Relaxed structures from a DFT study of a vacancy of O at the 180° domain wall on (100) in polar orthorhombic (Pca21) HfO2

They can include metastable forms and reference structures, such as a clean host or a free molecule. Learned potentials proposed many of the starting structures, and made any amorphous part.

The defect with the wall at one place (Hf64O127), relaxed in r2SCAN+rVV10:
191
Lattice="5.0433 5.0175 0 -5.0433 5.0175 0 -0.0796 -0.0986 41.7542" pbc="T T T"
Hf 0.09 4.921 0.162
Hf 0.089 9.938 0.162
O -2.802 5.77 0.608
O 2.241 5.769 0.608
O -1.25 3.396 1.254
O -1.25 8.413 1.254
O 1.269 3.586 1.36
O 1.269 8.603 1.36
O -0.482 0.778 1.942
O -0.483 5.796 1.942
Hf -2.415 4.877 2.431
Hf 2.629 4.877 2.431
Hf 0.059 2.555 2.772
Hf 0.059 7.573 2.772
O -3.093 6.613 3.241
O 1.951 6.613 3.241
O -1.18 3.931 3.85
O 3.864 3.931 3.85
O -3.707 3.915 3.977
O 1.336 3.915 3.977
O -0.601 1.575 4.528
O -0.601 6.592 4.528
Hf -2.448 2.549 5.035
Hf -2.448 7.567 5.035
Hf 0.076 4.876 5.384
Hf 0.076 9.894 5.384
O -3.124 5.853 5.883
O 1.92 5.853 5.883
O -1.189 3.504 6.444
O -1.189 8.522 6.444
O 1.332 3.507 6.593
O 1.332 8.524 6.593
O -0.603 0.835 7.148
O -0.603 5.853 7.148
Hf -2.449 4.878 7.652
Hf 2.594 4.878 7.652
Hf 0.073 2.549 7.998
Hf 0.073 7.566 7.998
O -3.123 6.594 8.501
O 1.921 6.594 8.501
O -1.191 3.918 9.056
O 3.853 3.918 9.056
O -3.713 3.923 9.198
O 1.33 3.923 9.199
O -0.593 1.581 9.781
O -0.593 6.599 9.781
Hf -2.451 2.55 10.267
Hf -2.451 7.568 10.267
Hf 0.077 4.874 10.611
Hf 0.077 9.892 10.611
O -3.097 5.826 11.095
O 1.947 5.826 11.095
O -1.201 3.528 11.674
O -1.201 8.545 11.674
O 1.319 3.482 11.784
O 1.319 8.5 11.784
O -0.505 0.79 12.449
O -0.505 5.807 12.449
Hf -2.46 4.888 12.874
Hf 2.583 4.888 12.874
Hf 0.097 2.567 13.205
Hf 0.096 7.585 13.205
O -2.829 6.731 13.599
O 2.213 6.731 13.599
O -1.3 3.791 14.342
O 3.743 3.792 14.342
O -3.822 4.128 14.342
O 1.222 4.128 14.342
O 0.229 1.713 15.085
O 0.228 6.73 15.085
Hf 2.346 2.567 15.479
Hf 2.346 7.584 15.479
Hf -0.14 4.888 15.811
Hf 4.904 4.888 15.811
O -2.095 5.807 16.235
O 2.948 5.807 16.235
O 1.124 3.481 16.899
O 1.124 8.499 16.899
O -1.4 3.527 17.011
O -1.4 8.545 17.011
O 0.497 0.808 17.588
O 0.497 5.825 17.588
Hf -2.678 4.873 18.074
Hf 2.366 4.873 18.074
Hf -0.149 2.549 18.417
Hf -0.15 7.567 18.417
O -2.006 6.596 18.904
O 3.037 6.596 18.904
O -3.93 3.922 19.485
O 1.113 3.922 19.484
O -1.41 3.914 19.631
O 3.633 3.915 19.631
O 0.525 1.574 20.18
O 0.525 6.592 20.18
Hf 2.369 2.547 20.688
Hf 2.369 7.564 20.688
Hf -0.149 4.877 21.032
Hf 4.894 4.877 21.032
O -1.993 5.853 21.538
O 3.052 5.854 21.539
O 1.111 3.504 22.089
O 1.111 8.522 22.091
O -1.411 3.507 22.248
O -1.411 8.525 22.248
O 0.532 0.836 22.794
O 0.532 5.855 22.791
Hf -2.673 4.876 23.305
Hf 2.37 4.877 23.304
Hf -0.153 2.544 23.648
Hf -0.15 7.563 23.647
O -1.988 6.584 24.159
O 3.052 6.584 24.162
O -3.935 3.916 24.706
O 1.107 3.915 24.7
O -1.416 3.914 24.864
O 3.632 3.918 24.863
O 0.53 1.565 25.413
O 0.531 6.585 25.41
Hf 2.369 2.547 25.918
Hf 2.368 7.564 25.925
Hf -0.159 4.877 26.264
Hf 4.888 4.873 26.264
O -1.999 5.859 26.78
O 3.057 5.854 26.781
O 1.106 3.509 27.309
O 1.106 8.528 27.324
O -1.422 3.515 27.481
O -1.413 8.52 27.476
O 0.524 0.837 28.05
O 0.529 5.847 28.024
Hf 2.364 4.861 28.533
Hf -2.679 4.898 28.553
Hf -0.171 2.533 28.871
Hf -0.138 7.565 28.878
O -1.974 6.602 29.389
O 3.048 6.585 29.372
O 1.112 3.838 29.927
O -3.933 3.922 29.944
O -1.412 3.932 30.083
O 3.639 3.933 30.082
O 0.57 6.559 30.617
Hf -2.634 2.538 31.145
Hf 2.393 2.537 31.143
Hf -0.132 4.864 31.482
Hf 4.925 4.897 31.462
O -1.962 5.85 31.99
O 3.09 5.854 31.997
O 1.133 3.508 32.536
O 1.132 8.53 32.532
O -1.39 3.512 32.707
O -1.381 8.536 32.701
O 0.574 0.869 33.187
O 0.559 5.857 33.236
Hf -2.649 4.881 33.748
Hf 2.397 4.877 33.751
Hf -0.127 2.552 34.095
Hf -0.126 7.566 34.087
O -1.966 6.589 34.604
O 3.085 6.583 34.608
O -3.914 3.921 35.143
O 1.132 3.917 35.151
O -1.389 3.921 35.307
O 3.654 3.92 35.308
O 0.557 1.562 35.847
O 0.555 6.588 35.86
Hf -2.652 2.549 36.362
Hf 2.393 2.549 36.362
Hf -0.128 4.879 36.711
Hf 4.914 4.876 36.711
O -1.971 5.854 37.222
O 3.073 5.856 37.223
O 1.13 3.512 37.766
O 1.131 8.531 37.766
O -1.397 3.497 37.899
O -1.397 8.514 37.899
O 0.519 0.817 38.502
O 0.519 5.832 38.505
Hf -2.635 4.872 38.975
Hf 2.408 4.872 38.975
Hf -0.162 2.55 39.316
Hf -0.162 7.567 39.316
O -2.092 6.648 39.806
O 2.951 6.648 39.806
O -3.846 3.841 40.385
O 1.197 3.841 40.386
O -1.327 4.03 40.494
O 3.717 4.03 40.494
O 0.228 1.657 41.138
O 0.228 6.674 41.139
Hf -2.667 2.505 41.585
Hf 2.377 2.506 41.585

The defect with the wall at one place (Hf64O127), relaxed in r2SCAN+rVV10:
191
Lattice="5.0433 5.0175 0 -5.0433 5.0175 0 -0.0796 -0.0986 41.7542" pbc="T T T"
Hf -4.941 4.924 0.167
Hf 0.102 4.925 0.167
O -2.789 5.774 0.613
O 2.254 5.774 0.613
O -1.235 3.4 1.257
O -1.235 8.418 1.257
O 1.284 3.59 1.365
O 1.284 8.608 1.365
O -0.468 0.783 1.946
O -0.468 5.801 1.946
Hf -2.398 4.881 2.436
Hf 2.645 4.881 2.436
Hf 0.076 2.559 2.777
Hf 0.076 7.576 2.776
O -3.076 6.616 3.247
O 1.967 6.616 3.247
O -1.161 3.935 3.853
O 3.882 3.935 3.853
O -3.688 3.918 3.984
O 1.355 3.917 3.984
O -0.584 1.577 4.531
O -0.584 6.595 4.531
Hf -2.428 2.553 5.041
Hf -2.428 7.571 5.041
Hf 0.096 4.881 5.388
Hf 0.096 9.898 5.389
O -3.107 5.861 5.891
O 1.938 5.859 5.891
O -1.166 3.508 6.446
O -1.166 8.526 6.448
O 1.356 3.514 6.604
O 1.356 8.532 6.604
O -0.587 0.842 7.148
O -0.587 5.86 7.146
Hf -2.424 4.883 7.659
Hf 2.619 4.882 7.659
Hf 0.097 2.55 8.004
Hf 0.094 7.568 8.003
O -3.108 6.59 8.517
O 1.933 6.59 8.514
O -1.162 3.921 9.055
O 3.879 3.922 9.061
O -3.687 3.924 9.219
O 1.36 3.92 9.219
O -0.586 1.57 9.768
O -0.587 6.591 9.765
Hf -2.425 2.553 10.274
Hf -2.424 7.569 10.28
Hf -4.944 4.879 10.618
Hf 0.104 4.883 10.619
O -3.112 5.86 11.136
O 1.942 5.866 11.136
O -1.162 3.516 11.663
O -1.161 8.534 11.678
O 1.366 3.521 11.836
O 1.358 8.526 11.831
O -0.58 0.844 12.404
O -0.584 5.854 12.379
Hf -2.419 4.866 12.888
Hf 2.625 4.905 12.909
Hf 0.117 2.539 13.228
Hf 0.083 7.571 13.233
O -3.104 6.59 13.729
O 1.919 6.608 13.745
O -1.166 3.845 14.282
O 3.879 3.929 14.299
O -3.692 3.939 14.438
O 1.358 3.939 14.438
O -0.623 6.567 14.973
Hf -2.445 2.544 15.499
Hf -2.464 7.562 15.501
Hf -4.978 4.902 15.816
Hf 0.078 4.872 15.838
O 1.908 5.858 16.346
O -3.142 5.86 16.353
O -1.187 3.515 16.892
O -1.186 8.537 16.887
O 1.337 3.52 17.063
O 1.328 8.543 17.056
O -0.627 0.876 17.541
O -0.613 5.863 17.592
Hf -2.451 4.883 18.107
Hf 2.596 4.888 18.105
Hf 0.072 2.559 18.45
Hf 0.071 7.573 18.442
O -3.138 6.591 18.963
O 1.911 6.596 18.959
O -1.186 3.924 19.507
O 3.86 3.929 19.499
O -3.708 3.925 19.666
O 1.335 3.927 19.664
O -0.611 1.569 20.201
O -0.608 6.596 20.214
Hf -2.449 2.554 20.72
Hf -2.447 7.572 20.72
Hf -4.964 4.884 21.065
Hf 0.078 4.887 21.064
O -3.123 5.86 21.574
O 1.921 5.858 21.574
O -1.184 3.515 22.119
O -1.184 8.534 22.119
O 1.337 3.51 22.268
O 1.336 8.528 22.269
O -0.589 0.837 22.846
O -0.589 5.853 22.849
Hf -2.443 4.881 23.336
Hf 2.6 4.882 23.335
Hf 0.087 2.558 23.678
Hf 0.086 7.575 23.678
O -3.089 6.623 24.165
O 1.955 6.623 24.164
O -1.19 3.903 24.74
O 3.853 3.904 24.74
O -3.713 3.949 24.853
O 1.33 3.95 24.852
O -0.494 1.623 25.517
O -0.493 6.642 25.517
Hf -2.449 2.543 25.941
Hf -2.448 7.561 25.941
Hf -4.933 4.864 26.273
Hf 0.109 4.864 26.273
O -2.814 5.718 26.666
O 2.227 5.718 26.666
O 1.236 3.303 27.409
O -1.286 3.639 27.409
O 1.236 8.321 27.41
O -1.286 8.657 27.409
O 0.244 0.7 28.153
O 0.243 5.717 28.153
Hf -2.68 4.864 28.546
Hf 2.362 4.864 28.546
Hf -0.123 2.543 28.878
Hf -0.123 7.56 28.878
O -2.079 6.641 29.301
O 2.965 6.641 29.301
O -3.901 3.949 29.967
O 1.142 3.949 29.967
O -1.381 3.903 30.077
O 3.662 3.903 30.077
O 0.515 1.605 30.655
O 0.516 6.622 30.655
Hf -2.658 2.556 31.14
Hf 2.385 2.556 31.14
Hf -0.129 4.88 31.484
Hf 4.915 4.88 31.484
O -1.986 5.85 31.969
O 3.057 5.85 31.968
O 1.135 3.508 32.552
O 1.135 8.525 32.552
O -1.387 3.513 32.695
O -1.387 8.53 32.695
O 0.546 0.837 33.248
O 0.546 5.854 33.248
Hf -2.65 4.882 33.753
Hf 2.394 4.882 33.753
Hf -0.127 2.553 34.099
Hf -0.126 7.571 34.099
O -1.972 6.595 34.602
O 3.072 6.595 34.602
O -3.906 3.924 35.158
O 1.137 3.924 35.158
O -1.385 3.926 35.307
O 3.658 3.926 35.307
O 0.551 1.578 35.867
O 0.551 6.595 35.867
Hf -2.648 2.554 36.367
Hf 2.395 2.554 36.367
Hf -0.123 4.881 36.716
Hf 4.92 4.881 36.716
O -1.969 5.856 37.222
O 3.074 5.856 37.222
O 1.138 3.516 37.774
O 1.138 8.533 37.774
O -1.39 3.5 37.901
O -1.39 8.517 37.901
O 0.524 0.817 38.509
O 0.524 5.835 38.509
Hf -2.627 4.875 38.979
Hf 2.417 4.875 38.979
Hf -0.153 2.554 39.32
Hf -0.153 7.571 39.32
O -2.084 6.652 39.809
O 2.959 6.652 39.809
O -3.835 3.845 40.391
O 1.209 3.845 40.391
O -1.315 4.035 40.497
O 3.728 4.035 40.497
O 0.237 1.661 41.143
O 0.237 6.678 41.142
Hf -2.653 2.51 41.589
Hf 2.39 2.51 41.589

The defect with the wall at one place (Hf64O127), relaxed in r2SCAN+rVV10:
191
Lattice="5.0433 5.0175 0 -5.0433 5.0175 0 -0.0796 -0.0986 41.7542" pbc="T T T"
Hf 0.081 4.919 0.167
Hf 0.081 9.937 0.167
O -2.812 5.768 0.612
O 2.232 5.768 0.612
O -1.259 3.395 1.258
O -1.259 8.412 1.258
O 1.261 3.584 1.364
O 1.26 8.601 1.364
O -0.492 0.777 1.946
O -0.492 5.794 1.946
Hf -2.423 4.875 2.435
Hf 2.62 4.875 2.435
Hf 0.05 2.554 2.776
Hf 0.05 7.571 2.776
O -3.101 6.612 3.245
O 1.942 6.612 3.245
O -1.188 3.929 3.854
O 3.855 3.929 3.854
O -3.716 3.913 3.982
O 1.327 3.913 3.982
O -0.61 1.573 4.532
O -0.61 6.59 4.532
Hf -2.457 2.548 5.04
Hf -2.457 7.565 5.04
Hf 0.067 4.875 5.389
Hf 0.067 9.892 5.389
O -3.132 5.852 5.887
O 1.911 5.852 5.887
O -1.197 3.503 6.448
O -1.197 8.52 6.449
O 1.324 3.505 6.597
O 1.324 8.523 6.597
O -0.612 0.834 7.153
O -0.612 5.851 7.153
Hf -2.458 4.876 7.656
Hf 2.586 4.876 7.657
Hf 0.065 2.547 8.002
Hf 0.065 7.565 8.003
O -3.131 6.592 8.506
O 1.912 6.592 8.506
O -1.199 3.916 9.06
O 3.844 3.916 9.06
O -3.722 3.922 9.203
O 1.322 3.922 9.203
O -0.601 1.58 9.786
O -0.601 6.597 9.786
Hf -2.459 2.55 10.271
Hf -2.459 7.567 10.272
Hf 0.069 4.873 10.615
Hf 0.069 9.891 10.616
O -3.104 5.824 11.1
O 1.938 5.825 11.1
O -1.208 3.526 11.679
O -1.209 8.544 11.679
O 1.311 3.48 11.787
O 1.311 8.498 11.789
O -0.514 0.79 12.453
O -0.513 5.805 12.454
Hf -2.468 4.886 12.878
Hf 2.573 4.889 12.877
Hf 0.091 2.566 13.211
Hf 0.089 7.583 13.21
O -2.835 6.73 13.6
O 2.201 6.729 13.605
O -1.309 3.785 14.346
O 3.738 3.797 14.345
O -3.829 4.126 14.348
O 1.212 4.127 14.342
O 0.225 1.708 15.094
O 0.215 6.731 15.093
Hf 2.342 2.568 15.48
Hf 2.337 7.583 15.487
Hf -0.152 4.885 15.814
Hf 4.897 4.884 15.814
O -2.113 5.81 16.242
O 2.944 5.804 16.24
O 1.116 3.482 16.893
O 1.117 8.503 16.908
O -1.413 3.534 17.012
O -1.404 8.54 17.009
O 0.481 0.806 17.62
O 0.487 5.815 17.592
Hf -2.688 4.893 18.092
Hf 2.355 4.856 18.072
Hf -0.173 2.537 18.412
Hf -0.141 7.567 18.419
O -1.998 6.614 18.901
O 3.023 6.599 18.881
O 1.112 3.845 19.48
O -3.932 3.929 19.496
O -1.413 3.933 19.617
O 3.638 3.932 19.618
O 0.556 6.569 20.162
Hf -2.637 2.539 20.68
Hf 2.39 2.54 20.68
Hf -0.132 4.863 21.02
Hf 4.923 4.894 21.001
O -1.969 5.848 21.52
O 3.08 5.85 21.527
O 1.134 3.503 22.078
O 1.134 8.525 22.074
O -1.391 3.513 22.244
O -1.381 8.538 22.239
O 0.573 0.867 22.722
O 0.556 5.852 22.774
Hf -2.651 4.88 23.285
Hf 2.395 4.876 23.289
Hf -0.126 2.551 23.631
Hf -0.124 7.565 23.624
O -1.963 6.586 24.141
O 3.087 6.58 24.144
O -3.913 3.923 24.68
O 1.132 3.917 24.688
O -1.39 3.915 24.851
O 3.654 3.914 24.853
O 0.564 1.558 25.375
O 0.562 6.586 25.388
Hf -2.65 2.546 25.903
Hf 2.395 2.546 25.903
Hf -0.128 4.88 26.245
Hf 4.914 4.878 26.246
O -1.961 5.859 26.762
O 3.082 5.861 26.763
O 1.131 3.508 27.299
O 1.131 8.527 27.299
O -1.391 3.51 27.466
O -1.391 8.528 27.467
O 0.56 0.843 28.001
O 0.559 5.859 28.005
Hf -2.651 4.878 28.52
Hf 2.392 4.878 28.521
Hf -0.13 2.546 28.862
Hf -0.13 7.563 28.863
O -1.964 6.583 29.379
O 3.079 6.583 29.379
O -3.914 3.915 29.916
O 1.129 3.915 29.917
O -1.393 3.916 30.082
O 3.651 3.915 30.082
O 0.556 1.565 30.621
O 0.556 6.583 30.622
Hf -2.654 2.546 31.137
Hf 2.39 2.546 31.138
Hf -0.133 4.878 31.479
Hf 4.911 4.879 31.479
O -1.968 5.857 31.995
O 3.075 5.857 31.995
O 1.127 3.509 32.534
O 1.127 8.526 32.534
O -1.395 3.507 32.697
O -1.395 8.524 32.697
O 0.551 0.84 33.241
O 0.551 5.857 33.241
Hf -2.655 4.877 33.754
Hf 2.388 4.877 33.754
Hf -0.137 2.546 34.097
Hf -0.137 7.564 34.097
O -1.974 6.587 34.61
O 3.069 6.587 34.61
O -3.919 3.915 35.152
O 1.124 3.915 35.152
O -1.397 3.92 35.308
O 3.646 3.92 35.308
O 0.543 1.568 35.865
O 0.543 6.586 35.865
Hf -2.661 2.548 36.367
Hf 2.383 2.548 36.367
Hf -0.138 4.876 36.715
Hf 4.906 4.876 36.715
O -1.982 5.851 37.225
O 3.061 5.851 37.225
O 1.121 3.511 37.772
O 1.121 8.529 37.772
O -1.406 3.494 37.902
O -1.406 8.512 37.902
O 0.508 0.813 38.509
O 0.508 5.83 38.509
Hf -2.644 4.87 38.98
Hf 2.399 4.87 38.98
Hf -0.171 2.548 39.32
Hf -0.171 7.565 39.32
O -2.102 6.647 39.81
O 2.941 6.647 39.81
O -3.855 3.839 40.391
O 1.189 3.839 40.391
O -1.335 4.029 40.498
O 3.708 4.029 40.498
O 0.217 1.655 41.143
O 0.218 6.673 41.143
Hf -2.675 2.504 41.589
Hf 2.368 2.504 41.589

The defect with the wall at one place (Hf64O127), relaxed in r2SCAN+rVV10:
191
Lattice="5.0433 5.0175 0 -5.0433 5.0175 0 -0.0796 -0.0986 41.7542" pbc="T T T"
Hf 0.081 4.919 0.167
Hf 0.081 9.937 0.167
O -2.812 5.768 0.613
O 2.231 5.768 0.613
O -1.259 3.395 1.258
O -1.259 8.412 1.258
O 1.26 3.584 1.365
O 1.261 8.602 1.365
O -0.492 0.777 1.946
O -0.492 5.795 1.946
Hf -2.423 4.876 2.436
Hf 2.62 4.876 2.436
Hf 0.05 2.554 2.777
Hf 0.05 7.572 2.777
O -3.102 6.612 3.247
O 1.941 6.612 3.247
O -1.188 3.93 3.854
O 3.855 3.93 3.854
O -3.716 3.913 3.984
O 1.328 3.913 3.983
O -0.611 1.573 4.531
O -0.611 6.59 4.531
Hf -2.457 2.548 5.041
Hf -2.457 7.566 5.041
Hf 0.067 4.876 5.389
Hf 0.067 9.893 5.389
O -3.135 5.855 5.89
O 1.908 5.855 5.89
O -1.197 3.504 6.449
O -1.197 8.522 6.449
O 1.325 3.508 6.602
O 1.325 8.526 6.603
O -0.617 0.837 7.148
O -0.617 5.855 7.148
Hf -2.457 4.878 7.659
Hf 2.586 4.878 7.659
Hf 0.062 2.548 8.004
Hf 0.062 7.565 8.004
O -3.14 6.588 8.512
O 1.904 6.588 8.512
O -1.199 3.918 9.061
O 3.844 3.918 9.061
O -3.721 3.919 9.216
O 1.322 3.92 9.215
O -0.617 1.571 9.769
O -0.617 6.589 9.769
Hf -2.461 2.548 10.275
Hf -2.461 7.565 10.275
Hf 0.064 4.878 10.62
Hf 0.064 9.895 10.62
O -3.134 5.849 11.126
O 1.909 5.85 11.127
O -1.2 3.51 11.675
O -1.2 8.527 11.677
O 1.32 3.502 11.82
O 1.32 8.52 11.823
O -0.603 0.829 12.405
O -0.603 5.846 12.404
Hf -2.46 4.875 12.89
Hf 2.584 4.876 12.89
Hf 0.069 2.551 13.233
Hf 0.069 7.568 13.236
O -3.106 6.617 13.716
O 1.937 6.618 13.72
O -1.21 3.894 14.293
O 3.838 3.901 14.297
O -3.734 3.944 14.411
O 1.311 3.944 14.402
O -0.51 1.62 15.081
O -0.518 6.633 15.075
Hf -2.467 2.537 15.5
Hf -2.47 7.556 15.494
Hf -4.95 4.86 15.832
Hf 0.089 4.854 15.827
O -2.859 5.719 16.221
O 2.21 5.709 16.219
O 1.212 3.296 16.954
O -1.313 3.649 16.96
O 1.215 8.314 16.965
O -1.305 8.657 16.962
O 0.239 0.688 17.747
O 0.231 5.704 17.71
Hf 2.33 4.842 18.096
Hf -2.717 4.879 18.114
Hf -0.162 2.523 18.429
Hf -0.132 7.551 18.429
O 2.945 6.636 18.824
O -2.085 6.652 18.845
O -3.923 3.941 19.527
O 1.115 3.869 19.51
O -1.407 3.915 19.612
O 3.643 3.908 19.617
O 0.529 6.59 20.187
Hf -2.641 2.54 20.679
Hf 2.383 2.541 20.68
Hf -0.136 4.859 21.021
Hf 4.914 4.887 21.002
O -1.988 5.837 21.498
O 3.057 5.834 21.507
O 1.131 3.495 22.085
O 1.133 8.518 22.085
O -1.393 3.512 22.242
O -1.384 8.535 22.237
O 0.56 0.86 22.723
O 0.543 5.842 22.78
Hf -2.656 4.877 23.282
Hf 2.39 4.873 23.287
Hf -0.128 2.55 23.631
Hf -0.125 7.563 23.624
O -1.971 6.586 24.133
O 3.08 6.58 24.137
O -3.915 3.923 24.683
O 1.131 3.917 24.691
O -1.392 3.913 24.849
O 3.652 3.912 24.851
O 0.559 1.558 25.374
O 0.558 6.586 25.389
Hf -2.652 2.545 25.901
Hf 2.393 2.544 25.901
Hf -0.129 4.878 26.245
Hf 4.913 4.875 26.245
O -1.964 5.857 26.759
O 3.079 5.859 26.76
O 1.13 3.505 27.299
O 1.131 8.524 27.299
O -1.392 3.508 27.465
O -1.392 8.526 27.465
O 0.558 0.841 28.001
O 0.557 5.856 28.004
Hf -2.652 4.877 28.519
Hf 2.391 4.877 28.52
Hf -0.131 2.545 28.861
Hf -0.131 7.561 28.862
O -1.966 6.582 29.378
O 3.077 6.582 29.378
O -3.915 3.914 29.916
O 1.128 3.914 29.916
O -1.393 3.914 30.081
O 3.65 3.914 30.081
O 0.555 1.564 30.62
O 0.555 6.582 30.621
Hf -2.654 2.545 31.137
Hf 2.389 2.545 31.137
Hf -0.133 4.877 31.479
Hf 4.91 4.877 31.479
O -1.969 5.856 31.994
O 3.074 5.856 31.994
O 1.126 3.507 32.534
O 1.126 8.525 32.534
O -1.395 3.506 32.696
O -1.395 8.523 32.696
O 0.55 0.839 33.24
O 0.55 5.856 33.24
Hf -2.656 4.876 33.753
Hf 2.387 4.876 33.753
Hf -0.137 2.545 34.096
Hf -0.137 7.563 34.096
O -1.975 6.586 34.61
O 3.068 6.586 34.61
O -3.919 3.914 35.151
O 1.124 3.914 35.151
O -1.397 3.919 35.308
O 3.646 3.919 35.308
O 0.542 1.568 35.864
O 0.542 6.585 35.864
Hf -2.661 2.548 36.367
Hf 2.382 2.547 36.367
Hf -0.138 4.875 36.715
Hf 4.906 4.875 36.715
O -1.982 5.851 37.225
O 3.061 5.851 37.225
O 1.121 3.511 37.771
O 1.121 8.528 37.771
O -1.406 3.494 37.902
O -1.406 8.511 37.902
O 0.508 0.812 38.509
O 0.508 5.83 38.509
Hf -2.644 4.87 38.98
Hf 2.399 4.87 38.98
Hf -0.171 2.548 39.32
Hf -0.171 7.565 39.32
O -2.102 6.646 39.81
O 2.941 6.646 39.81
O -3.855 3.839 40.391
O 1.188 3.839 40.391
O -1.336 4.029 40.498
O 3.708 4.029 40.498
O 0.218 1.655 41.143
O 0.218 6.673 41.143
Hf -2.675 2.504 41.589
Hf 2.368 2.504 41.589

The defect with the wall at one place (Hf64O127), relaxed in r2SCAN+rVV10:
191
Lattice="5.0433 5.0175 0 -5.0433 5.0175 0 -0.0796 -0.0986 41.7542" pbc="T T T"
Hf 0.088 4.917 0.165
Hf 0.088 9.935 0.165
O -2.806 5.766 0.611
O 2.237 5.766 0.611
O -1.253 3.393 1.256
O -1.253 8.41 1.256
O 1.267 3.582 1.363
O 1.267 8.6 1.363
O -0.486 0.775 1.943
O -0.486 5.793 1.943
Hf -2.417 4.874 2.434
Hf 2.626 4.874 2.434
Hf 0.056 2.552 2.775
Hf 0.056 7.569 2.775
O -3.096 6.609 3.244
O 1.947 6.609 3.244
O -1.182 3.928 3.852
O 3.861 3.928 3.852
O -3.709 3.911 3.981
O 1.334 3.911 3.981
O -0.606 1.571 4.528
O -0.606 6.588 4.528
Hf -2.451 2.547 5.039
Hf -2.451 7.564 5.039
Hf 0.073 4.874 5.387
Hf 0.073 9.892 5.387
O -3.13 5.854 5.888
O 1.913 5.854 5.888
O -1.191 3.502 6.445
O -1.191 8.52 6.445
O 1.331 3.507 6.601
O 1.331 8.525 6.601
O -0.613 0.836 7.143
O -0.613 5.853 7.143
Hf -2.451 4.877 7.657
Hf 2.592 4.877 7.657
Hf 0.068 2.545 8.001
Hf 0.068 7.563 8
O -3.137 6.584 8.511
O 1.906 6.584 8.511
O -1.193 3.916 9.057
O 3.85 3.916 9.057
O -3.715 3.915 9.216
O 1.329 3.915 9.216
O -0.617 1.567 9.759
O -0.617 6.585 9.759
Hf -2.455 2.546 10.274
Hf -2.455 7.563 10.273
Hf 0.067 4.877 10.616
Hf 0.067 9.894 10.617
O -3.139 5.855 11.128
O 1.905 5.854 11.128
O -1.194 3.508 11.671
O -1.195 8.525 11.672
O 1.326 3.506 11.83
O 1.326 8.523 11.83
O -0.615 0.838 12.38
O -0.615 5.855 12.38
Hf -2.456 4.878 12.889
Hf 2.586 4.877 12.888
Hf 0.069 2.547 13.232
Hf 0.068 7.562 13.235
O -3.134 6.592 13.742
O 1.912 6.591 13.74
O -1.194 3.915 14.287
O 3.848 3.915 14.287
O -3.716 3.923 14.435
O 1.323 3.923 14.439
O -0.605 1.576 15.013
O -0.602 6.593 15.015
Hf -2.452 2.549 15.502
Hf -2.457 7.572 15.507
Hf 0.073 9.891 15.84
Hf 0.071 4.869 15.855
O -3.114 5.842 16.339
O 1.927 5.833 16.34
O -1.202 3.529 16.906
O -1.199 8.544 16.904
O 1.32 3.487 17.036
O 1.325 8.51 17.013
O -0.518 0.784 17.68
O -0.561 5.834 17.687
Hf -2.475 4.887 18.102
Hf 2.588 4.875 18.107
Hf 0.13 7.575 18.437
Hf 0.075 2.535 18.47
O 2.198 6.735 18.806
O -2.992 6.687 18.9
O -1.293 3.813 19.557
O 3.748 3.752 19.554
O -3.821 4.133 19.578
O 1.229 4.101 19.589
O 0.238 6.716 20.311
Hf -2.626 2.544 20.686
Hf 2.392 2.572 20.722
Hf -0.112 4.879 21.035
Hf 4.902 4.874 21.025
O -2.073 5.8 21.451
O 2.953 5.77 21.463
O 1.16 3.467 22.132
O 1.166 8.483 22.123
O -1.361 3.53 22.237
O -1.356 8.554 22.239
O 0.531 0.841 22.718
O 0.52 5.809 22.818
Hf -2.649 4.866 23.277
Hf 2.39 4.87 23.305
Hf -0.117 2.554 23.637
Hf -0.108 7.56 23.631
O -1.979 6.595 24.114
O 3.075 6.592 24.12
O -3.903 3.93 24.696
O 1.141 3.918 24.714
O -1.38 3.913 24.847
O 3.665 3.908 24.852
O 0.562 1.558 25.375
O 0.562 6.591 25.398
Hf -2.642 2.546 25.904
Hf 2.403 2.54 25.901
Hf -0.118 9.889 26.248
Hf -0.117 4.875 26.25
O -1.958 5.851 26.755
O 3.085 5.855 26.755
O 1.142 3.498 27.306
O 1.143 8.519 27.306
O -1.38 3.506 27.464
O -1.38 8.523 27.465
O 0.566 0.836 28.003
O 0.565 5.851 28.008
Hf -2.642 4.874 28.521
Hf 2.402 4.873 28.52
Hf -0.12 2.542 28.863
Hf -0.12 7.559 28.864
O -1.957 6.581 29.377
O 3.086 6.58 29.376
O -3.904 3.913 29.918
O 1.14 3.913 29.919
O -1.382 3.912 30.08
O 3.661 3.912 30.081
O 0.564 1.563 30.621
O 0.564 6.581 30.622
Hf -2.644 2.543 31.137
Hf 2.399 2.543 31.138
Hf -0.123 4.875 31.48
Hf -0.123 9.892 31.48
O -1.96 5.853 31.994
O 3.084 5.853 31.994
O 1.136 3.505 32.535
O 1.136 8.522 32.534
O -1.385 3.504 32.695
O -1.385 8.521 32.695
O 0.559 0.837 33.24
O 0.559 5.854 33.24
Hf -2.646 4.874 33.753
Hf 2.397 4.874 33.753
Hf -0.128 2.543 34.096
Hf -0.128 7.56 34.096
O -1.966 6.584 34.609
O 3.077 6.584 34.609
O -3.911 3.912 35.151
O 1.133 3.912 35.151
O -1.388 3.917 35.307
O 3.655 3.917 35.307
O 0.551 1.566 35.864
O 0.551 6.583 35.864
Hf -2.653 2.546 36.367
Hf 2.391 2.546 36.367
Hf -0.129 4.873 36.714
Hf 4.914 4.873 36.714
O -1.974 5.849 37.224
O 3.069 5.849 37.224
O 1.129 3.508 37.77
O 1.129 8.526 37.77
O -1.399 3.492 37.901
O -1.399 8.51 37.901
O 0.516 0.81 38.508
O 0.516 5.828 38.508
Hf -2.637 4.868 38.979
Hf 2.407 4.868 38.979
Hf -0.164 2.546 39.319
Hf -0.164 7.563 39.319
O -2.095 6.644 39.808
O 2.948 6.644 39.808
O -3.848 3.837 40.389
O 1.196 3.837 40.389
O -1.328 4.027 40.496
O 3.715 4.027 40.496
O 0.224 1.653 41.141
O 0.224 6.671 41.141
Hf -2.669 2.502 41.588
Hf 2.375 2.502 41.588
